Relaxed structures from a DFT study of a Si dangling bond (backed by two Si and one Ge, a centre of the Pb family) near the interface of SiO2 on Si0.75Ge0.25(001) strained to Si

They can include metastable forms and reference structures, such as a clean host or a free molecule. Learned potentials proposed many of the starting structures, and made any amorphous part.

A reaction's end (Ge20H6O69Si113, charge +1, net moment 1 μB), relaxed in r2SCAN:
208
Lattice="10.8886 0 0 0 10.8886 0 0.5327 0.1803 30.2467" pbc="T T T"
O 2.818 8.203 0.15
O 8.332 2.716 0.245
Si 4.404 4.12 0.63
Si 1.659 7.108 0.585
Si 3.939 9.325 0.62
Si 1.283 1.284 0.703
Si 7.455 7.381 0.749
Si 9.144 9.107 0.736
Si 7.254 1.572 0.753
Si 9.448 3.785 0.827
Si 2.814 5.422 1.836
Si 5.585 8.208 1.932
Si 2.831 0.046 1.961
Si 5.686 2.776 2.044
Si 8.325 5.53 1.957
Si 0.098 8.209 1.955
Si 8.296 10.855 2.084
Si 0.053 2.616 2.171
Si 4.207 6.78 3.246
Si 4.22 1.411 3.312
Si 1.506 4.078 3.308
Si 1.474 9.559 3.33
Si 7.004 4.156 3.386
Si 9.704 6.811 3.363
Si 6.856 9.556 3.395
Si 9.618 1.282 3.507
Si 2.874 8.177 4.639
Si 2.881 2.766 4.697
Ge 0.144 5.416 4.747
Ge 5.537 5.452 4.729
Si 8.302 8.193 4.697
Ge 5.513 0.029 4.773
Si 8.316 2.761 4.766
Ge 0.129 10.824 4.828
Ge 1.523 1.4 6.135
Si 4.196 4.083 6.142
Ge 1.54 6.838 6.115
Ge 6.948 6.844 6.129
Si 4.158 9.509 6.121
Ge 6.936 1.413 6.161
Si 9.666 4.065 6.163
Si 9.617 9.48 6.178
Si 11.016 2.729 7.541
Si 5.554 2.761 7.534
Si 2.872 5.449 7.525
Si 8.309 5.436 7.505
Si 5.548 8.204 7.505
Si 11.009 8.155 7.52
Si 2.848 10.878 7.515
Si 8.299 10.889 7.531
Si 4.19 1.384 8.853
Si 9.641 1.374 8.903
Si 1.513 4.071 8.876
Si 6.957 4.086 8.881
Si 4.207 6.843 8.883
Si 9.656 6.792 8.87
Si 1.484 9.518 8.872
Si 6.924 9.534 8.877
Si 2.883 2.74 10.249
Si 8.3 8.164 10.21
Ge 5.534 10.913 10.248
Si 8.305 2.752 10.281
Ge 11.005 5.402 10.26
Ge 5.585 5.461 10.255
Si 2.851 8.199 10.26
Ge 10.995 10.857 10.28
Si 4.205 4.113 11.639
Si 9.595 9.476 11.637
Ge 1.529 1.377 11.663
Ge 6.891 1.419 11.687
Si 9.662 4.062 11.699
Ge 1.505 6.799 11.661
Ge 6.989 6.823 11.688
Si 4.191 9.555 11.655
Si 11.042 2.717 13.05
Si 10.922 8.095 13.004
Si 5.562 8.222 12.994
Si 8.238 10.843 12.984
Si 5.538 2.848 13.09
Si 2.909 5.447 13.054
Si 8.34 5.422 13.102
Si 2.837 10.848 13.093
Si 9.626 1.282 14.266
Si 1.414 9.402 14.316
Si 4.013 1.572 14.388
Si 1.554 4.071 14.396
Si 4.278 6.877 14.372
Si 6.949 9.471 14.402
Si 6.972 4.131 14.511
Si 9.658 6.779 14.516
H 5.322 1.018 15.106
Si 10.927 10.743 15.594
Si 8.376 2.638 15.708
Si 2.804 8.141 15.71
Ge 11.103 5.399 15.841
Ge 5.783 5.75 15.849
Si 8.306 8.204 15.842
Si 3.005 3.013 15.968
Ge 5.754 10.665 16.123
O 1.111 0.871 16.313
Si 10.081 3.598 16.996
Si 4.24 4.605 17.1
Si 3.872 9.621 17.13
Si 9.482 9.742 17.123
Si 7.399 1.159 17.237
Si 1.83 6.557 17.158
Si 0.818 1.981 17.463
O 2.314 2.635 17.454
Ge 6.924 7.194 17.524
O 3.059 5.6 17.671
O 8.477 10.914 17.717
O 5.051 3.937 18.337
H 9.65 3.968 18.356
O 10.062 8.95 18.428
O 6.867 2.009 18.512
O 1.133 7.175 18.486
Si 5.293 8.592 18.643
O 0.335 1.183 18.778
Si 6.346 3.412 19.143
O 7.556 4.498 19.156
O 9.594 6.424 19.198
Si 10.662 7.657 19.21
Si 8.016 6.045 19.418
O 5.934 9.868 19.462
O 4.72 7.55 19.769
Si 10.94 1.231 20.373
O 5.853 3.14 20.634
O 9.349 1.178 20.726
O 11.054 8.13 20.7
O 0.69 2.611 20.881
O 4.663 0.815 21.018
O 7.754 6.349 20.995
Si 5.646 10.428 20.971
O 0.72 10.773 20.992
O 3.267 2.995 21.242
Si 4.545 7.685 21.388
Si 4.72 2.366 21.488
O 1.588 4.982 21.632
Si 10.949 9.441 21.649
O 7.054 10.897 21.571
O 3.023 7.289 21.743
Si 1.786 3.363 21.795
O 4.931 9.214 21.782
Si 8.608 0.262 21.857
O 9.367 9.721 21.886
O 5.512 6.678 22.184
Si 7.007 6.126 22.43
Si 2.322 6.082 22.567
O 6.99 4.565 22.876
O 5.214 2.541 23.018
O 0.802 9.168 23.046
O 8.741 0.99 23.282
O 1.519 2.829 23.291
O 3.476 5.257 23.347
O 7.673 6.99 23.621
O 1.332 6.688 23.681
Si 6.21 3.517 23.852
H 1.962 3.234 24.044
Si 0.655 8.056 24.21
O 10.001 7.746 24.471
Si 8.093 1.219 24.739
O 7.214 2.578 24.696
O 5.345 4.387 24.905
Si 3.917 5.133 24.889
Si 8.57 7.23 24.95
O 7.187 10.809 25.138
O 2.747 4.21 25.538
O 4.032 6.591 25.562
O 1.331 8.59 25.556
O 8.712 5.821 25.75
O 9.322 1.436 25.764
O 7.96 8.381 25.921
O 5.439 8.839 25.94
H 2.8 10.595 26.049
Si 6.881 9.57 26.149
O 0.753 2.704 26.384
Si 4.541 7.679 26.652
Si 2.136 9.444 26.669
Si 2.029 3.581 26.842
Si 10.154 2.248 26.879
O 9.351 3.62 27.22
Si 8.962 5.198 27.226
O 3.255 8.427 27.295
O 3.107 2.632 27.577
O 6.922 10.204 27.646
O 5.275 4.174 27.653
O 1.625 4.806 27.806
O 5.402 6.854 27.759
O 1.102 9.984 27.793
O 10.173 6.045 27.923
O 5.368 1.468 27.967
O 10.354 1.213 28.117
O 7.597 5.37 28.067
Si 4.56 2.838 28.249
Si 6.014 5.464 28.329
Si 6.151 0.255 28.713
Si 0.577 5.553 28.777
Si 11.02 10.786 28.806
O 9.909 9.759 29.406
O 1.377 6.758 29.5
O 5.102 10.216 29.532
H 7.704 7.329 29.561
O 7.221 0.954 29.696
O 4.413 3.13 29.839
O 10.923 4.477 29.848
O 5.756 5.385 29.937
H 2.335 2.404 29.954
O 0.944 0.347 30.127

A reaction's end (Ge20H6O69Si113, charge +1, net moment 1 μB), relaxed in HSE06:
208
Lattice="10.8886 0 0 0 10.8886 0 0.5327 0.1803 30.2467" pbc="T T T"
O 2.826 8.194 0.179
O 8.333 2.712 0.277
Si 4.416 4.125 0.624
Si 1.669 7.098 0.597
Si 3.947 9.317 0.634
Si 1.288 1.268 0.701
Si 9.155 9.108 0.743
Si 7.255 1.565 0.761
Si 9.452 3.78 0.844
Si 7.466 7.376 0.77
Si 2.832 5.42 1.855
Si 5.593 8.201 1.949
Si 2.826 0.032 1.976
Si 8.327 5.524 1.982
Si 0.102 8.202 1.97
Si 5.682 2.769 2.051
Si 8.3 10.849 2.099
Si 0.066 2.604 2.176
Si 4.216 1.404 3.315
Si 1.515 4.071 3.31
Si 4.213 6.78 3.257
Si 1.476 9.548 3.34
Si 7.001 4.147 3.391
Si 9.707 6.808 3.374
Si 6.862 9.55 3.404
Si 9.621 1.283 3.509
Si 2.883 2.76 4.713
Ge 5.54 5.45 4.747
Si 2.878 8.172 4.661
Si 8.305 8.188 4.714
Si 8.316 2.758 4.781
Ge 0.151 5.409 4.758
Ge 0.129 10.819 4.842
Ge 5.513 10.914 4.785
Ge 1.523 1.395 6.144
Si 4.197 4.08 6.149
Ge 1.542 6.831 6.126
Ge 6.95 6.84 6.142
Si 4.161 9.503 6.133
Ge 6.935 1.408 6.169
Si 9.67 4.061 6.17
Si 9.614 9.478 6.187
Si 2.876 5.444 7.546
Si 8.312 5.428 7.523
Si 5.545 8.196 7.531
Si 11.01 8.153 7.534
Si 2.851 10.872 7.535
Si 8.296 10.886 7.55
Si 11.017 2.727 7.561
Si 5.553 2.76 7.552
Si 4.188 1.384 8.863
Si 9.639 1.372 8.91
Si 1.518 4.068 8.887
Si 6.955 4.083 8.892
Si 4.206 6.833 8.904
Si 9.655 6.793 8.875
Si 1.483 9.513 8.88
Si 6.919 9.535 8.889
Si 8.297 8.161 10.22
Si 2.885 2.739 10.272
Si 8.3 2.746 10.296
Ge 5.577 5.441 10.291
Ge 11.008 5.406 10.274
Si 2.85 8.2 10.279
Ge 5.527 10.913 10.272
Ge 10.998 10.861 10.295
Si 9.597 9.473 11.638
Ge 1.536 1.37 11.674
Ge 6.889 1.419 11.704
Si 4.221 4.068 11.686
Si 9.656 4.066 11.697
Ge 1.515 6.793 11.676
Ge 6.977 6.833 11.694
Si 4.163 9.57 11.677
Si 11.038 2.719 13.044
Si 10.934 8.11 13.011
Si 5.551 8.238 12.996
Si 8.224 10.818 12.985
Si 2.916 5.429 13.069
Si 8.335 5.431 13.095
Si 2.859 10.903 13.137
Si 5.532 2.786 13.165
Si 9.607 1.289 14.238
Si 1.421 9.435 14.315
Si 1.554 4.054 14.397
Si 4.266 6.887 14.368
Si 6.875 9.527 14.422
Si 6.973 4.139 14.497
Si 9.64 6.804 14.491
Si 4.179 1.42 14.556
Si 10.891 10.755 15.582
Si 8.373 2.65 15.684
Si 2.807 8.159 15.698
Ge 11.09 5.413 15.797
Ge 5.771 5.749 15.841
Si 8.256 8.214 15.8
Si 3.015 2.973 15.942
Ge 5.576 10.916 15.899
O 1.054 0.89 16.302
Si 10.07 3.623 16.959
Si 7.298 1.168 17.14
Si 4.203 4.602 17.074
Si 1.81 6.574 17.113
Si 3.957 9.612 17.091
Si 9.407 9.754 17.08
Si 0.798 2.013 17.443
O 2.305 2.626 17.43
Ge 6.934 7.182 17.51
O 3.022 5.605 17.63
O 8.365 10.908 17.623
H 3.021 10.542 17.777
O 5.023 3.982 18.328
H 9.623 4.01 18.307
O 6.805 2.027 18.429
O 1.091 7.215 18.417
O 9.987 8.959 18.385
Si 5.333 8.576 18.623
O 11.183 1.241 18.767
Si 6.317 3.414 19.102
O 7.543 4.482 19.143
O 9.587 6.428 19.189
Si 10.628 7.681 19.158
Si 8.013 6.027 19.39
O 5.921 9.873 19.452
O 4.757 7.547 19.766
Si 10.915 1.267 20.358
O 5.832 3.12 20.594
O 11.045 8.17 20.636
O 9.329 1.21 20.73
O 0.668 2.636 20.886
O 4.642 0.806 21.012
O 7.751 6.326 20.972
Si 5.635 10.429 20.954
O 0.698 10.805 20.961
O 3.251 2.989 21.239
Si 4.569 7.688 21.376
Si 4.705 2.36 21.46
O 1.591 4.989 21.64
Si 10.931 9.466 21.596
O 7.038 10.912 21.558
O 3.048 7.282 21.726
Si 8.591 0.271 21.838
Si 1.777 3.37 21.792
O 4.933 9.219 21.776
O 9.351 9.733 21.84
O 5.538 6.704 22.199
Si 7.026 6.125 22.413
Si 2.331 6.096 22.556
O 6.979 4.57 22.873
O 5.208 2.543 22.987
O 0.776 9.185 22.995
O 8.73 0.961 23.281
O 1.511 2.837 23.288
O 3.47 5.272 23.354
O 7.731 6.971 23.599
O 1.34 6.724 23.657
Si 6.198 3.511 23.828
H 1.956 3.244 24.035
Si 0.667 8.094 24.175
O 10.028 7.778 24.504
Si 8.084 1.219 24.727
O 7.201 2.571 24.669
O 5.327 4.359 24.897
Si 3.917 5.129 24.886
Si 8.594 7.239 24.938
O 7.183 10.819 25.162
O 2.74 4.224 25.547
O 1.375 8.66 25.492
O 4.053 6.577 25.572
O 9.313 1.459 25.749
O 8.743 5.84 25.756
O 7.952 8.382 25.899
O 5.438 8.838 25.962
H 2.839 10.632 26.108
Si 6.88 9.569 26.152
O 0.759 2.698 26.396
Si 4.54 7.672 26.656
Si 2.149 9.46 26.657
Si 2.031 3.58 26.843
Si 10.153 2.25 26.866
O 9.364 3.628 27.222
Si 8.975 5.206 27.223
O 3.243 8.415 27.283
O 3.119 2.642 27.577
O 5.303 4.164 27.663
O 6.917 10.195 27.656
O 1.621 4.787 27.826
O 5.391 6.847 27.774
O 1.089 9.967 27.778
O 10.181 6.041 27.945
O 5.365 1.463 27.996
O 10.344 1.198 28.096
O 7.606 5.384 28.058
Si 4.567 2.841 28.252
Si 6.026 5.464 28.327
Si 6.155 0.247 28.723
Si 0.581 5.542 28.79
Si 11.02 10.78 28.787
O 9.92 9.759 29.42
O 1.391 6.736 29.522
H 7.718 7.313 29.586
O 5.115 10.213 29.559
O 7.224 0.947 29.709
O 4.406 3.148 29.84
O 10.921 4.482 29.873
O 5.778 5.379 29.938
H 2.376 2.392 29.98
O 0.953 0.355 30.099

A reaction's end (Ge20H6O69Si113, charge +1, net moment 1 μB), relaxed in HSE06:
208
Lattice="10.8886 0 0 0 10.8886 0 0.5327 0.1803 30.2467" pbc="T T T"
O 2.829 8.195 0.175
O 8.332 2.716 0.273
Si 4.411 4.129 0.638
Si 1.67 7.102 0.604
Si 3.947 9.318 0.642
Si 1.29 1.274 0.712
Si 7.256 1.57 0.768
Si 7.47 7.38 0.778
Si 9.157 9.108 0.757
Si 9.449 3.783 0.851
Si 2.829 5.425 1.855
Si 5.595 8.206 1.948
Si 2.83 0.034 1.975
Si 5.686 2.773 2.05
Si 8.331 5.527 1.982
Si 0.107 8.203 1.97
Si 8.301 10.854 2.096
Si 0.064 2.611 2.177
Si 4.221 1.406 3.318
Si 1.518 4.073 3.315
Si 4.218 6.781 3.26
Si 1.481 9.55 3.343
Si 7.007 4.15 3.394
Si 9.713 6.809 3.377
Si 6.867 9.553 3.405
Si 9.627 1.281 3.513
Si 2.887 8.177 4.647
Si 2.89 2.764 4.702
Ge 5.545 5.448 4.737
Si 8.312 8.192 4.702
Si 8.325 2.759 4.768
Ge 0.155 5.411 4.753
Ge 0.136 10.821 4.833
Ge 5.519 10.915 4.778
Ge 1.534 1.397 6.138
Si 4.205 4.08 6.147
Ge 1.553 6.838 6.116
Ge 6.959 6.841 6.133
Si 4.169 9.502 6.129
Ge 6.946 1.412 6.161
Si 9.675 4.059 6.167
Si 9.623 9.479 6.181
Si 0.139 2.725 7.541
Si 5.565 2.76 7.533
Si 8.318 5.429 7.505
Si 2.886 5.453 7.523
Si 5.559 8.198 7.512
Si 11.019 8.155 7.514
Si 2.861 10.874 7.516
Si 8.309 10.889 7.529
Si 4.204 1.382 8.848
Si 9.651 1.372 8.9
Si 1.529 4.076 8.863
Si 6.966 4.082 8.882
Si 4.221 6.834 8.891
Si 9.666 6.791 8.857
Si 1.494 9.514 8.865
Si 6.936 9.536 8.872
Si 2.902 2.752 10.228
Ge 11.014 5.4 10.243
Si 8.316 8.164 10.191
Ge 5.551 10.914 10.245
Si 8.314 2.747 10.275
Ge 5.59 5.44 10.269
Si 2.865 8.203 10.251
Ge 11.01 10.857 10.272
Ge 1.548 1.394 11.629
Ge 1.524 6.79 11.641
Si 9.611 9.467 11.623
Si 4.186 9.57 11.647
Ge 6.913 1.414 11.691
Si 4.236 4.062 11.664
Si 9.67 4.065 11.682
Ge 7.004 6.83 11.669
Si 11.046 2.713 13.017
Si 2.911 5.419 13.026
Si 10.95 8.095 12.983
Si 5.581 8.243 12.961
Si 8.252 10.816 12.971
Si 5.55 2.786 13.139
Si 8.355 5.429 13.08
Si 2.896 10.946 13.067
Si 9.637 1.28 14.238
Si 1.427 9.499 14.213
Si 4.316 6.834 14.306
Si 1.576 4.033 14.373
Si 6.897 9.521 14.404
Si 4.204 1.421 14.537
Si 6.991 4.13 14.48
Si 9.641 6.817 14.492
Si 3.011 8.375 15.482
Si 10.924 10.743 15.577
Si 8.364 2.617 15.666
Ge 11.033 5.32 15.759
Ge 5.787 5.734 15.832
Si 8.247 8.208 15.811
Si 3.016 2.948 15.92
Ge 5.603 10.922 15.889
O 1.104 0.819 16.358
H 1.992 7.563 16.389
Si 10.051 3.546 16.969
Si 4.233 4.555 17.039
Si 3.969 9.682 17.103
Si 9.437 9.726 17.066
Si 7.327 1.14 17.152
Si 1.652 6.275 17.295
O 2.3 2.638 17.42
Si 0.816 1.97 17.461
Ge 6.902 7.181 17.51
O 3.06 5.59 17.621
O 8.408 10.887 17.63
O 5.032 3.928 18.3
H 9.626 3.985 18.31
O 10.067 8.917 18.347
O 6.839 1.999 18.444
O 1.071 7.054 18.56
Si 5.301 8.588 18.64
O 11.207 1.23 18.8
Si 6.32 3.382 19.102
O 7.528 4.472 19.14
O 9.532 6.428 19.21
Si 10.594 7.654 19.214
Si 7.961 6.02 19.412
O 5.919 9.866 19.466
O 4.706 7.562 19.768
Si 10.911 1.263 20.389
O 5.818 3.107 20.589
O 9.321 1.205 20.737
O 11 8.172 20.675
O 0.656 2.635 20.913
O 4.623 0.804 21.008
O 7.704 6.319 20.986
Si 5.621 10.431 20.967
O 0.686 10.8 20.995
O 3.24 2.993 21.236
Si 4.533 7.694 21.387
Si 4.69 2.357 21.466
O 1.578 4.989 21.646
Si 10.909 9.471 21.642
O 7.024 10.918 21.564
O 3.013 7.289 21.733
Si 1.772 3.372 21.812
O 4.912 9.221 21.783
Si 8.574 0.284 21.857
O 9.331 9.744 21.876
O 5.501 6.702 22.197
Si 6.984 6.121 22.435
Si 2.309 6.097 22.573
O 6.944 4.563 22.879
O 5.193 2.534 22.989
O 0.766 9.183 23.028
O 8.71 0.991 23.288
O 1.522 2.836 23.306
O 3.454 5.279 23.362
O 7.685 6.968 23.616
O 1.312 6.716 23.668
Si 6.172 3.504 23.844
H 1.946 3.252 24.062
Si 0.638 8.081 24.202
O 9.99 7.77 24.48
Si 8.07 1.224 24.746
O 7.176 2.57 24.686
O 5.299 4.354 24.903
Si 3.893 5.133 24.9
Si 8.566 7.234 24.951
O 7.176 10.814 25.157
O 2.712 4.227 25.546
O 1.331 8.628 25.529
O 4.039 6.582 25.575
O 9.303 1.464 25.756
O 8.728 5.836 25.762
O 7.937 8.382 25.909
O 5.426 8.84 25.962
H 2.81 10.608 26.072
Si 6.867 9.572 26.162
O 0.746 2.699 26.406
Si 4.53 7.675 26.665
Si 2.129 9.454 26.668
Si 10.142 2.251 26.883
Si 2.019 3.582 26.856
O 9.35 3.629 27.226
Si 8.967 5.208 27.236
O 3.233 8.417 27.286
O 3.117 2.648 27.575
O 5.295 4.17 27.665
O 6.908 10.206 27.657
O 1.615 4.795 27.829
O 5.385 6.849 27.774
O 1.085 9.983 27.785
O 10.178 6.043 27.942
O 5.359 1.469 27.998
O 10.33 1.197 28.104
O 7.598 5.391 28.063
Si 4.562 2.847 28.261
Si 6.018 5.467 28.338
Si 6.149 0.256 28.734
Si 0.576 5.549 28.8
Si 11.013 10.785 28.804
O 9.919 9.757 29.427
O 1.388 6.742 29.525
H 7.726 7.318 29.593
O 5.112 10.215 29.56
O 7.222 0.955 29.71
O 4.401 3.155 29.844
O 10.915 4.483 29.871
O 5.769 5.384 29.944
H 2.377 2.391 29.983
O 0.948 0.365 30.108
